Relaxed structures from a DFT study of the reaction O-H* + SiMe3(OMe) + NH3 → O-SiMe3* + MeOH + NH3 (first ligand exchange) on α-cristobalite SiO2(101) with 4.9 single silanols per nm²

They can include metastable forms and reference structures, such as a clean host or a free molecule. Learned potentials proposed many of the starting structures, and made any amorphous part.

A slab (C4H31NO65Si33), relaxed in r2SCAN+rVV10 with the first 40 atoms held:
134
Lattice="12.8567 0 0 -2.0524 12.6918 0 0 0 27.5" pbc="T T F"
H 7.08 2.814 6
H 3.353 5.987 6
H -0.375 9.16 6
H 8.755 12.333 6
H 1.73 0.184 6.474
H 10.859 3.357 6.474
H 7.132 6.53 6.474
H 3.405 9.703 6.474
O 5.86 1.102 7.332
O 2.133 4.275 7.332
O 11.262 7.448 7.332
O 7.535 10.621 7.332
Si 6.589 2.542 7.355
Si 2.862 5.715 7.355
Si -0.866 8.888 7.355
Si 8.264 12.061 7.355
Si 2.254 0.295 7.843
O 9.267 0.518 7.773
Si 11.383 3.467 7.843
O 5.539 3.691 7.773
Si 7.656 6.64 7.843
O 1.812 6.864 7.773
Si 3.929 9.813 7.843
O 10.941 10.037 7.773
O 0 2.816 7.898
O 9.129 5.989 7.898
O 5.402 9.162 7.898
O 1.675 12.335 7.898
Si 5.232 0.017 8.345
O 2.383 1.84 8.29
Si 1.505 3.19 8.345
O 11.512 5.013 8.29
Si 10.634 6.363 8.345
O 7.785 8.186 8.29
Si 6.907 9.536 8.345
O 4.058 11.358 8.29
O 7.806 2.577 8.414
O 4.078 5.75 8.414
O 0.351 8.923 8.414
O 9.481 12.096 8.414
Si 9.11 1.723 8.843
Si 10.776 11.237 8.849
O 10.408 2.682 8.862
Si 5.377 4.89 8.856
O 6.679 5.847 8.864
Si 1.648 8.066 8.855
O 2.956 9.015 8.865
O -0.775 12.189 8.865
O 5.283 0.629 9.835
O 1.54 3.835 9.823
O 10.666 7.014 9.819
O 6.897 10.152 9.84
O 8.961 1.147 10.342
O 10.528 10.66 10.335
O 5.188 4.309 10.354
O 1.43 7.508 10.356
O 0.117 2.139 11.22
O 9.165 5.37 11.201
O 1.77 11.645 11.239
Si 4.617 0.36 11.279
Si 0.889 3.563 11.267
Si 9.985 6.767 11.252
Si 6.268 9.942 11.311
O 5.489 8.522 11.351
O 3.593 1.577 11.582
O -0.146 4.751 11.619
O 8.983 7.979 11.604
O 5.272 11.16 11.667
Si 11.073 10.841 11.848
Si 9.439 1.402 11.864
Si 5.656 4.504 11.893
Si 1.909 7.693 11.893
O -0.321 10.193 11.974
O 7.14 3.91 12.132
O 3.378 7.053 12.087
O 10.899 0.781 12.166
O 9.558 2.975 12.217
O -1.645 12.403 12.237
Si 8.68 4.325 12.344
O 5.753 6.067 12.281
O 2.031 9.24 12.334
O 5.757 0.387 12.427
Si 12.465 1.104 12.364
O 2.05 3.565 12.393
O 11.139 6.739 12.385
Si 4.907 7.438 12.411
O 7.461 9.974 12.406
Si 1.189 10.629 12.374
Si 3.363 2.68 12.741
Si -0.395 5.884 12.75
O 8.365 0.672 12.811
O 4.628 3.686 12.842
O 0.869 6.885 12.842
Si 8.769 9.094 12.759
O 10.046 10.082 12.847
Si 5.081 12.307 12.803
O -0.123 1.772 13.83
O 8.907 5.014 13.808
O 1.291 11.353 13.807
O 4.984 8.028 13.924
H 0.801 1.752 14.124
O 3.018 1.914 14.139
H 9.818 4.982 14.134
H 3.295 0.987 14.198
O -0.756 5.169 14.172
H 5.847 8.318 14.241
O 8.454 8.373 14.185
H -0.406 4.284 14.324
H 8.699 7.445 14.27
O 5.002 11.669 14.282
H 1.824 10.831 14.519
H 7.142 2.266 14.647
H 10.241 2.578 14.776
H 8.567 12.47 14.787
H 5.669 12.039 14.918
H 3.074 9.111 15.071
H 3.683 10.583 15.357
N 2.84 10.021 15.455
H 7.895 10.983 15.493
C 7.095 2.171 15.734
C 8.073 12.045 15.663
C 10.156 2.572 15.864
O 6.811 12.676 15.886
H 6.269 1.497 15.975
H 6.847 3.156 16.138
H 10.036 3.605 16.201
H 11.101 2.199 16.265
Si 8.701 1.56 16.437
H 2.631 9.901 16.438
H 8.726 12.156 16.533
C 8.655 1.514 18.299
H 7.812 0.919 18.657
H 9.569 1.08 18.711
H 8.553 2.52 18.714

A slab (C4H31NO65Si33), relaxed in r2SCAN+rVV10 with the first 40 atoms held:
134
Lattice="12.8567 0 0 -2.0524 12.6918 0 0 0 27.5" pbc="T T F"
H 7.08 2.814 6
H 3.353 5.987 6
H -0.375 9.16 6
H 8.755 12.333 6
H 1.73 0.184 6.474
H 10.859 3.357 6.474
H 7.132 6.53 6.474
H 3.405 9.703 6.474
O 5.86 1.102 7.332
O 2.133 4.275 7.332
O 11.262 7.448 7.332
O 7.535 10.621 7.332
Si 6.589 2.542 7.355
Si 2.862 5.715 7.355
Si -0.866 8.888 7.355
Si 8.264 12.061 7.355
Si 2.254 0.295 7.843
O 9.267 0.518 7.773
Si 11.383 3.467 7.843
O 5.539 3.691 7.773
Si 7.656 6.64 7.843
O 1.812 6.864 7.773
Si 3.929 9.813 7.843
O 10.941 10.037 7.773
O 0 2.816 7.898
O 9.129 5.989 7.898
O 5.402 9.162 7.898
O 1.675 12.335 7.898
Si 5.232 0.017 8.345
O 2.383 1.84 8.29
Si 1.505 3.19 8.345
O 11.512 5.013 8.29
Si 10.634 6.363 8.345
O 7.785 8.186 8.29
Si 6.907 9.536 8.345
O 4.058 11.358 8.29
O 7.806 2.577 8.414
O 4.078 5.75 8.414
O 0.351 8.923 8.414
O 9.481 12.096 8.414
Si 9.11 1.723 8.843
Si 10.776 11.237 8.849
O 10.408 2.682 8.862
Si 5.376 4.89 8.855
O 6.679 5.846 8.864
Si 1.648 8.066 8.855
O 2.956 9.015 8.865
O -0.775 12.189 8.865
O 5.285 0.63 9.835
O 1.541 3.834 9.823
O 10.667 7.013 9.82
O 6.896 10.153 9.84
O 8.959 1.149 10.342
O 10.526 10.662 10.336
O 5.184 4.308 10.352
O 1.433 7.509 10.358
O 0.12 2.134 11.22
O 9.168 5.365 11.197
O 1.773 11.64 11.234
Si 4.619 0.356 11.278
Si 0.891 3.559 11.267
Si 9.987 6.761 11.253
Si 6.27 9.939 11.311
O 5.495 8.516 11.35
O 3.593 1.571 11.581
O -0.145 4.745 11.621
O 8.984 7.973 11.605
O 5.271 11.153 11.671
Si 11.072 10.838 11.85
Si 9.439 1.4 11.864
Si 5.655 4.499 11.891
Si 1.911 7.693 11.895
O -0.32 10.193 11.97
O 7.14 3.904 12.123
O 3.38 7.057 12.091
O 10.898 0.779 12.164
O 9.558 2.973 12.222
O -1.647 12.4 12.244
Si 8.678 4.322 12.34
O 5.752 6.061 12.282
O 2.029 9.239 12.339
O 5.758 0.383 12.427
Si 12.464 1.101 12.365
O 2.051 3.56 12.394
O 11.14 6.731 12.387
Si 4.912 7.436 12.413
O 7.466 9.973 12.403
Si 1.189 10.629 12.372
Si 3.364 2.674 12.742
O 8.365 0.668 12.81
O 4.63 3.679 12.842
Si -0.392 5.878 12.752
O 0.87 6.883 12.841
Si 8.77 9.089 12.759
O 10.049 10.075 12.848
Si 5.081 12.303 12.803
O -0.128 1.774 13.829
O 8.895 5.017 13.803
O 1.288 11.36 13.801
O 4.996 8.026 13.925
H 0.795 1.753 14.127
O 3.02 1.905 14.139
H 9.8 4.973 14.142
H 3.288 0.975 14.19
O -0.744 5.162 14.175
H 5.864 8.299 14.243
O 8.448 8.369 14.183
H -0.411 4.269 14.313
H 8.696 7.442 14.269
O 5.004 11.668 14.284
H 1.819 10.84 14.517
H 7.12 2.27 14.628
H 10.233 2.594 14.771
H 5.659 12.05 14.923
H 8.627 12.549 14.92
H 3.012 9.091 15.105
H 3.692 10.55 15.31
N 2.829 10.027 15.452
H 7.879 11.029 15.463
C 7.071 2.194 15.716
C 8.058 12.073 15.723
O 8.845 0.019 15.896
C 10.134 2.607 15.857
H 6.248 1.52 15.966
H 6.818 3.184 16.103
H 10.007 3.645 16.175
H 11.075 2.245 16.277
Si 8.678 1.599 16.433
H 2.643 9.959 16.444
H 8.643 12.107 16.647
C 8.629 1.579 18.296
H 7.792 0.982 18.665
H 9.548 1.161 18.715
H 8.518 2.59 18.693

A slab (C4H31NO65Si33), relaxed in r2SCAN+rVV10 with the first 40 atoms held:
134
Lattice="12.8567 0 0 -2.0524 12.6918 0 0 0 27.5" pbc="T T F"
H 7.08 2.814 6
H 3.353 5.987 6
H -0.375 9.16 6
H 8.755 12.333 6
H 1.73 0.184 6.474
H 10.859 3.357 6.474
H 7.132 6.53 6.474
H 3.405 9.703 6.474
O 5.86 1.102 7.332
O 2.133 4.275 7.332
O 11.262 7.448 7.332
O 7.535 10.621 7.332
Si 6.589 2.542 7.355
Si 2.862 5.715 7.355
Si -0.866 8.888 7.355
Si 8.264 12.061 7.355
Si 2.254 0.295 7.843
O 9.267 0.518 7.773
Si 11.383 3.467 7.843
O 5.539 3.691 7.773
Si 7.656 6.64 7.843
O 1.812 6.864 7.773
Si 3.929 9.813 7.843
O 10.941 10.037 7.773
O 0 2.816 7.898
O 9.129 5.989 7.898
O 5.402 9.162 7.898
O 1.675 12.335 7.898
Si 5.232 0.017 8.345
O 2.383 1.84 8.29
Si 1.505 3.19 8.345
O 11.512 5.013 8.29
Si 10.634 6.363 8.345
O 7.785 8.186 8.29
Si 6.907 9.536 8.345
O 4.058 11.358 8.29
O 7.806 2.577 8.414
O 4.078 5.75 8.414
O 0.351 8.923 8.414
O 9.481 12.096 8.414
Si 1.646 8.064 8.85
Si 9.105 1.72 8.855
O 10.408 2.675 8.863
Si 5.377 4.892 8.857
O 6.68 5.848 8.863
O 2.954 9.015 8.865
Si 10.784 11.238 8.851
O -0.775 12.198 8.863
O 5.253 0.675 9.813
O 1.532 3.834 9.823
O 10.653 7.012 9.82
O 6.919 10.139 9.843
O 1.401 7.489 10.337
O 8.921 1.156 10.36
O 5.192 4.328 10.361
O 10.619 10.662 10.352
O 0.059 2.186 11.233
O 9.198 5.352 11.236
O 1.792 11.671 11.229
Si 4.591 0.416 11.254
Si 0.857 3.595 11.262
Si 9.985 6.769 11.261
Si 6.279 9.945 11.309
O 5.477 8.543 11.38
O 3.547 1.602 11.589
O -0.157 4.803 11.597
O 8.971 7.978 11.607
O 5.285 11.178 11.616
Si 9.39 1.369 11.896
Si 5.65 4.533 11.904
Si 1.925 7.674 11.858
Si -1.753 10.891 11.882
O 3.384 7.011 12
O 10.865 0.762 12.149
O 7.131 3.936 12.148
O 2.077 9.236 12.241
O -0.281 10.293 12.152
O -1.655 12.462 12.242
O 9.506 2.937 12.277
O 5.748 6.089 12.312
O 5.759 0.473 12.366
Si 12.414 1.14 12.369
O 2.011 3.596 12.397
Si 8.675 4.318 12.377
O 11.147 6.789 12.385
Si 4.881 7.451 12.426
O 7.461 9.97 12.42
Si 1.279 10.632 12.374
Si 3.332 2.724 12.74
Si -0.392 5.925 12.744
O 4.606 3.712 12.833
O 0.883 6.913 12.838
Si 8.791 9.107 12.756
O 10.047 10.12 12.831
Si 5.012 12.292 12.766
O 8.347 0.591 12.856
O -0.207 1.809 13.84
O 8.906 5.017 13.836
O 1.548 11.313 13.83
O 4.882 7.998 13.941
H 9.825 5.04 14.14
H 2.473 11.293 14.124
H 0.71 1.787 14.153
O 2.98 1.991 14.155
O -0.76 5.203 14.158
H 8.581 7.439 14.237
O 8.591 8.403 14.21
H 5.333 8.801 14.24
O 4.594 11.595 14.16
H 3.356 1.116 14.301
H -0.368 4.34 14.33
H 5.208 10.952 14.614
H 6.49 1.716 14.805
H 8.467 12.599 14.83
H 10.009 1.585 15.049
H 7.76 2.911 15.087
H 7.089 9.437 15.294
C 10.154 0.628 15.563
C 7.027 2.267 15.579
N 6.282 9.987 15.585
H 6.634 10.886 15.928
O 8.945 0.136 16.122
H 6.307 2.928 16.072
H 10.914 0.758 16.339
H 5.864 9.511 16.376
Si 7.815 1.133 16.829
H 4.057 12.045 16.783
C 4.519 12.653 17.564
H 9.406 2.823 17.714
H 5.775 0.506 18.075
C 8.657 2.155 18.145
H 4.984 11.986 18.293
H 7.934 2.78 18.675
H 9.157 1.524 18.884

A slab (C4H31NO65Si33), relaxed in r2SCAN+rVV10 with the first 40 atoms held:
134
Lattice="12.8567 0 0 -2.0524 12.6918 0 0 0 27.5" pbc="T T F"
H 7.08 2.814 6
H 3.353 5.987 6
H -0.375 9.16 6
H 8.755 12.333 6
H 1.73 0.184 6.474
H 10.859 3.357 6.474
H 7.132 6.53 6.474
H 3.405 9.703 6.474
O 5.86 1.102 7.332
O 2.133 4.275 7.332
O 11.262 7.448 7.332
O 7.535 10.621 7.332
Si 6.589 2.542 7.355
Si 2.862 5.715 7.355
Si -0.866 8.888 7.355
Si 8.264 12.061 7.355
Si 2.254 0.294 7.843
O 9.266 0.518 7.774
Si 11.383 3.467 7.843
O 5.539 3.691 7.774
Si 7.656 6.64 7.843
O 1.812 6.864 7.774
Si 3.929 9.813 7.843
O 10.942 10.037 7.774
O 0 2.816 7.898
O 9.129 5.989 7.898
O 5.402 9.162 7.898
O 1.675 12.335 7.898
Si 5.232 0.017 8.345
O 2.383 1.84 8.29
Si 1.505 3.19 8.345
O 11.512 5.013 8.29
Si 10.634 6.363 8.345
O 7.785 8.186 8.29
Si 6.907 9.536 8.345
O 4.058 11.358 8.29
O 7.806 2.577 8.414
O 4.078 5.75 8.414
O 0.351 8.923 8.414
O 9.48 12.096 8.414
Si 10.776 11.238 8.849
Si 9.109 1.72 8.854
O 10.408 2.679 8.863
Si 5.377 4.891 8.857
O 6.68 5.847 8.863
Si 1.649 8.064 8.852
O 2.953 9.018 8.865
O -0.774 12.188 8.867
O 5.237 0.651 9.832
O 1.535 3.845 9.812
O 10.67 7.006 9.823
O 6.923 10.171 9.828
O 1.444 7.485 10.347
O 10.538 10.663 10.34
O 8.958 1.152 10.36
O 5.188 4.329 10.361
O 0.131 2.13 11.221
O 9.192 5.337 11.209
Si 4.596 0.404 11.297
Si 0.881 3.568 11.252
Si 9.993 6.743 11.256
O 5.478 8.502 11.25
Si 6.264 9.92 11.275
O 1.773 11.667 11.252
O -0.173 4.749 11.584
O 8.981 7.952 11.597
O 5.253 11.124 11.633
O 3.585 1.605 11.668
Si 9.43 1.375 11.895
Si 5.656 4.525 11.901
Si 1.916 7.68 11.883
Si 11.053 10.842 11.861
O -0.34 10.19 12.028
O 7.137 3.926 12.138
O 3.392 7.075 12.114
O 10.905 0.786 12.179
O 9.527 2.944 12.27
O 5.771 6.092 12.291
O 2.02 9.237 12.289
O -1.662 12.396 12.271
O 5.785 0.416 12.397
Si 12.469 1.116 12.382
O 2.039 3.622 12.367
Si 8.68 4.312 12.362
O 11.143 6.733 12.394
Si 4.931 7.466 12.378
O 7.434 9.931 12.393
Si 1.189 10.627 12.35
Si -0.389 5.866 12.735
Si 8.749 9.065 12.749
O 8.373 0.594 12.831
Si 3.336 2.745 12.807
O 0.874 6.874 12.829
O 10.022 10.063 12.844
Si 5.065 12.27 12.766
O 4.625 3.733 12.857
O -0.092 1.808 13.831
O 8.91 5.026 13.816
O 5.093 8.167 13.843
O 1.381 11.356 13.767
H 0.85 1.855 14.078
H 9.817 4.978 14.15
O 2.918 2.124 14.227
O -0.714 5.124 14.153
H 5.994 8.212 14.188
O 8.422 8.329 14.167
O 4.898 11.601 14.239
H -0.382 4.223 14.252
H 8.704 7.41 14.25
H 4.666 10.666 14.261
H -1.008 8.499 14.407
H 0.883 11.103 14.578
H 3.544 1.53 14.784
H 2.072 8.813 15.016
H 5.1 0.047 15.116
H 11.017 11.164 15.246
C -1.149 8.325 15.477
H -1.064 7.249 15.65
H -0.901 12.622 15.623
N 4.457 0.569 15.705
H 10.687 8.625 15.727
O 0.084 10.868 16.008
C -1.138 11.612 15.955
C 1.853 8.717 16.082
H 1.814 12.572 16.159
H 5.004 1.03 16.423
H 2.01 7.671 16.352
Si 0.118 9.248 16.471
H 2.586 9.316 16.629
H -1.603 11.66 16.943
C -0.253 9.145 18.293
H -1.253 9.517 18.526
H -0.207 8.108 18.633
H 0.468 9.719 18.879

A slab (C3H24O64Si33), relaxed in r2SCAN+rVV10 with the first 40 atoms held:
124
Lattice="12.8567 0 0 -2.0524 12.6918 0 0 0 27.5" pbc="T T F"
H 7.08 2.814 6
H 3.353 5.987 6
H -0.375 9.16 6
H 8.755 12.333 6
H 1.73 0.184 6.474
H 10.859 3.357 6.474
H 7.132 6.53 6.474
H 3.405 9.703 6.474
O 5.86 1.102 7.332
O 2.133 4.275 7.332
O 11.262 7.448 7.332
O 7.535 10.621 7.332
Si 6.589 2.542 7.355
Si 2.862 5.715 7.355
Si -0.866 8.888 7.355
Si 8.264 12.061 7.355
Si 2.254 0.295 7.843
O 9.267 0.518 7.773
Si 11.383 3.467 7.843
O 5.539 3.691 7.773
Si 7.656 6.64 7.843
O 1.812 6.864 7.773
Si 3.929 9.813 7.843
O 10.941 10.037 7.773
O 0 2.816 7.898
O 9.129 5.989 7.898
O 5.402 9.162 7.898
O 1.675 12.335 7.898
Si 5.232 0.017 8.345
O 2.383 1.84 8.29
Si 1.505 3.19 8.345
O 11.512 5.013 8.29
Si 10.634 6.363 8.345
O 7.785 8.186 8.29
Si 6.907 9.536 8.345
O 4.058 11.358 8.29
O 7.806 2.577 8.414
O 4.078 5.75 8.414
O 0.351 8.923 8.414
O 9.481 12.096 8.414
Si 10.774 11.238 8.847
Si 9.108 1.721 8.852
O 10.409 2.678 8.863
Si 5.378 4.893 8.855
O 6.681 5.847 8.864
Si 1.649 8.066 8.855
O 2.953 9.019 8.864
O -0.773 12.186 8.867
O 5.256 0.614 9.845
O 1.532 3.829 9.824
O 10.671 7.009 9.82
O 6.927 10.174 9.825
O 10.517 10.668 10.335
O 8.94 1.157 10.355
O 5.19 4.332 10.36
O 1.449 7.506 10.358
O 0.137 2.113 11.235
O 9.211 5.328 11.206
O 5.472 8.513 11.24
Si 4.62 0.38 11.308
Si 0.878 3.553 11.266
Si 9.996 6.745 11.254
Si 6.264 9.928 11.27
O 1.758 11.669 11.327
O 3.613 1.607 11.624
O -0.172 4.731 11.612
O 8.97 7.941 11.593
O 5.257 11.138 11.618
Si 9.42 1.371 11.889
Si 5.671 4.54 11.895
Si 1.919 7.684 11.898
Si 11.041 10.828 11.854
O -0.35 10.173 11.976
O 10.893 0.761 12.139
O 7.146 3.933 12.13
O 3.399 7.087 12.117
O 9.533 2.937 12.271
O 5.779 6.104 12.286
O 2.007 9.233 12.347
O -1.664 12.381 12.281
O 5.778 0.397 12.434
Si 12.449 1.091 12.38
O 2.043 3.596 12.387
Si 8.693 4.31 12.363
O 11.153 6.747 12.385
Si 4.938 7.48 12.375
O 7.43 9.926 12.391
Si 1.152 10.608 12.39
Si -0.395 5.868 12.746
Si 8.74 9.053 12.749
O 8.365 0.601 12.831
Si 3.367 2.741 12.752
O 4.629 3.747 12.846
O 0.886 6.852 12.831
O 10.016 10.047 12.835
Si 5.075 12.254 12.786
O -0.163 1.782 13.838
O 8.914 5.03 13.812
O 5.11 8.183 13.838
O 1.208 11.273 13.857
H 0.754 1.778 14.149
O 3.01 2.028 14.175
H 9.812 4.974 14.168
O -0.748 5.16 14.17
H 6.007 8.202 14.196
O 8.415 8.316 14.163
O 4.954 11.553 14.237
H 3.405 1.164 14.335
H -0.398 4.275 14.321
H 8.697 7.398 14.254
H 4.774 10.607 14.262
H 0.155 8.452 14.743
H -1.234 9.54 14.846
C -0.282 9.276 15.311
Si 0.882 10.724 15.407
H 2.942 9.388 15.649
H -0.82 12.474 15.788
C 2.493 10.23 16.185
H 3.208 11.055 16.177
H -0.497 8.902 16.316
C 0.087 12.147 16.304
H 2.802 0.317 16.408
H 2.346 9.919 17.221
H -0.203 11.843 17.312

A slab (C3H24O64Si33), relaxed in r2SCAN+rVV10 with the first 40 atoms held:
124
Lattice="12.8567 0 0 -2.0524 12.6918 0 0 0 27.5" pbc="T T F"
H 7.08 2.814 6
H 3.353 5.987 6
H -0.375 9.16 6
H 8.755 12.333 6
H 1.73 0.184 6.474
H 10.859 3.357 6.474
H 7.132 6.53 6.474
H 3.405 9.703 6.474
O 5.86 1.102 7.332
O 2.133 4.275 7.332
O 11.262 7.448 7.332
O 7.535 10.621 7.332
Si 6.589 2.542 7.355
Si 2.862 5.715 7.355
Si -0.866 8.888 7.355
Si 8.264 12.061 7.355
Si 2.254 0.295 7.843
O 9.267 0.518 7.773
Si 11.383 3.467 7.843
O 5.539 3.691 7.773
Si 7.656 6.64 7.843
O 1.812 6.864 7.773
Si 3.929 9.813 7.843
O 10.941 10.037 7.773
O 0 2.816 7.898
O 9.129 5.989 7.898
O 5.402 9.162 7.898
O 1.675 12.335 7.898
Si 5.232 0.017 8.345
O 2.383 1.84 8.29
Si 1.505 3.19 8.345
O 11.512 5.013 8.29
Si 10.634 6.363 8.345
O 7.785 8.186 8.29
Si 6.907 9.536 8.345
O 4.058 11.358 8.29
O 7.806 2.577 8.414
O 4.078 5.75 8.414
O 0.351 8.923 8.414
O 9.481 12.096 8.414
Si 9.107 1.722 8.849
O 10.408 2.677 8.863
Si 5.377 4.89 8.852
O 6.679 5.848 8.863
Si 1.65 8.064 8.854
O 2.952 9.02 8.864
Si 10.78 11.238 8.854
O -0.774 12.194 8.864
O 5.253 0.659 9.821
O 1.526 3.832 9.823
O 10.662 7.012 9.819
O 6.894 10.166 9.833
O 5.189 4.296 10.342
O 8.929 1.156 10.351
O 1.456 7.493 10.354
O 10.588 10.677 10.359
O 0.053 2.184 11.24
O 9.149 5.388 11.219
O 1.727 11.694 11.232
Si 4.567 0.42 11.255
Si 0.846 3.598 11.261
Si 9.966 6.787 11.25
O 5.431 8.559 11.315
Si 6.234 9.965 11.292
O 3.545 1.63 11.572
O -0.169 4.81 11.584
O 8.969 8.014 11.566
O 5.248 11.201 11.626
Si 9.389 1.408 11.883
Si 5.647 4.528 11.879
Si 1.915 7.702 11.895
Si 11.05 10.892 11.897
O 10.847 0.783 12.173
O 9.522 2.98 12.23
O 7.122 3.928 12.15
O 5.759 6.099 12.214
O 3.378 7.083 12.156
O -0.335 10.287 12.152
O 2.033 9.27 12.265
O -1.692 12.459 12.274
O 5.713 0.446 12.393
Si 12.399 1.152 12.388
O 2 3.611 12.395
Si 8.663 4.34 12.362
O 11.115 6.781 12.389
Si 4.923 7.468 12.41
O 7.416 9.982 12.398
Si 1.216 10.655 12.373
Si 3.325 2.742 12.732
Si -0.415 5.922 12.738
Si 8.731 9.109 12.739
O 8.312 0.671 12.834
O 4.593 3.742 12.825
O 0.847 6.928 12.835
O 9.999 10.109 12.846
Si 5.014 12.328 12.768
O -0.217 1.846 13.846
O 8.9 5.029 13.823
O 1.458 11.348 13.834
O 5.122 8.046 13.91
O 2.992 1.992 14.142
O -0.765 5.181 14.146
O 8.399 8.346 14.139
H 3.318 1.091 14.244
H 0.692 1.808 14.176
H 9.81 4.995 14.152
H 8.702 7.435 14.234
H 6.033 8.186 14.199
H 2.35 11.245 14.189
O 4.773 11.647 14.202
H -0.412 4.295 14.281
H 7.725 12.036 14.926
H 7.442 10.362 15.416
H 7.618 1.527 15.722
C 7.235 11.403 15.67
Si 5.411 11.75 15.743
H 4.601 9.487 16.276
C 7.135 0.783 16.361
H 6.064 1.003 16.376
H 7.704 11.605 16.637
C 4.499 10.472 16.735
H 3.432 10.7 16.801
H 7.514 0.922 17.376
H 4.885 10.413 17.755

A slab (C3H24O64Si33), relaxed in r2SCAN+rVV10 with the first 40 atoms held:
124
Lattice="12.8567 0 0 -2.0524 12.6918 0 0 0 27.5" pbc="T T F"
H 7.08 2.814 6
H 3.353 5.987 6
H -0.375 9.16 6
H 8.755 12.333 6
H 1.73 0.184 6.474
H 10.859 3.357 6.474
H 7.132 6.53 6.474
H 3.405 9.703 6.474
O 5.86 1.102 7.332
O 2.133 4.275 7.332
O 11.262 7.448 7.332
O 7.535 10.621 7.332
Si 6.589 2.542 7.355
Si 2.862 5.715 7.355
Si -0.866 8.888 7.355
Si 8.264 12.061 7.355
Si 2.254 0.294 7.843
O 9.266 0.518 7.774
Si 11.383 3.467 7.843
O 5.539 3.691 7.774
Si 7.656 6.64 7.843
O 1.812 6.864 7.774
Si 3.929 9.813 7.843
O 10.942 10.037 7.774
O 0 2.816 7.898
O 9.129 5.989 7.898
O 5.402 9.162 7.898
O 1.675 12.335 7.898
Si 5.232 0.017 8.345
O 2.383 1.84 8.29
Si 1.505 3.19 8.345
O 11.512 5.013 8.29
Si 10.634 6.363 8.345
O 7.785 8.186 8.29
Si 6.907 9.536 8.345
O 4.058 11.358 8.29
O 7.806 2.577 8.414
O 4.078 5.75 8.414
O 0.351 8.923 8.414
O 9.48 12.096 8.414
Si 10.774 11.237 8.848
Si 9.108 1.719 8.853
O 10.408 2.677 8.864
Si 5.378 4.894 8.853
O 6.681 5.848 8.863
Si 1.65 8.065 8.853
O 2.952 9.02 8.864
O -0.775 12.188 8.866
O 5.255 0.63 9.84
O 1.526 3.821 9.83
O 10.667 7.009 9.821
O 6.93 10.182 9.821
O 10.525 10.654 10.332
O 8.935 1.15 10.354
O 5.193 4.333 10.358
O 1.459 7.488 10.35
O 9.223 5.327 11.218
O 5.475 8.518 11.231
Si 4.609 0.399 11.301
O 0.108 2.135 11.261
Si 0.871 3.563 11.278
Si 9.996 6.748 11.258
Si 6.265 9.934 11.264
O 1.735 11.696 11.291
O 3.618 1.633 11.632
O -0.155 4.762 11.625
O 8.964 7.94 11.598
O 5.252 11.139 11.613
Si 9.415 1.358 11.889
Si 5.683 4.549 11.888
Si 1.936 7.698 11.884
Si 11.049 10.824 11.851
O -0.341 10.17 11.987
O 10.884 0.74 12.137
O 7.153 3.931 12.122
O 3.411 7.09 12.123
O 9.536 2.924 12.266
O 5.799 6.114 12.272
O 2.042 9.258 12.278
O -1.659 12.382 12.253
O 5.768 0.401 12.429
Si 12.438 1.081 12.384
O 2.033 3.594 12.404
Si 8.701 4.3 12.365
O 11.155 6.766 12.388
Si 4.952 7.485 12.37
O 7.43 9.937 12.385
Si 1.168 10.618 12.36
Si 8.739 9.062 12.746
O 8.353 0.594 12.832
Si 3.375 2.765 12.763
O 4.636 3.772 12.845
Si -0.382 5.906 12.75
O 0.892 6.899 12.832
O 10.023 10.044 12.832
Si 5.059 12.252 12.781
O 8.919 5.002 13.822
O 5.143 8.189 13.83
O 1.266 11.274 13.821
O -0.179 1.73 13.86
H 0.733 1.705 14.18
O 3.037 2.083 14.203
H 9.813 4.936 14.184
O -0.733 5.221 14.186
H 6.044 8.185 14.182
O 8.396 8.336 14.163
H 4.849 10.578 14.236
O 4.902 11.54 14.226
H 8.723 7.439 14.289
H -0.282 4.401 14.413
H 3.637 1.404 14.527
H 1.302 8.399 15.125
H -1.264 10.06 15.19
H 2.882 9.139 15.373
Si 1.075 10.846 15.418
H -1.214 11.783 15.558
C 1.836 9.17 15.686
C -0.748 10.82 15.783
H 2.957 12.328 16.01
H 3.456 0.413 16.41
C 1.952 12.159 16.405
H 1.797 8.893 16.743
H -0.938 10.6 16.836
H 2.056 11.856 17.45
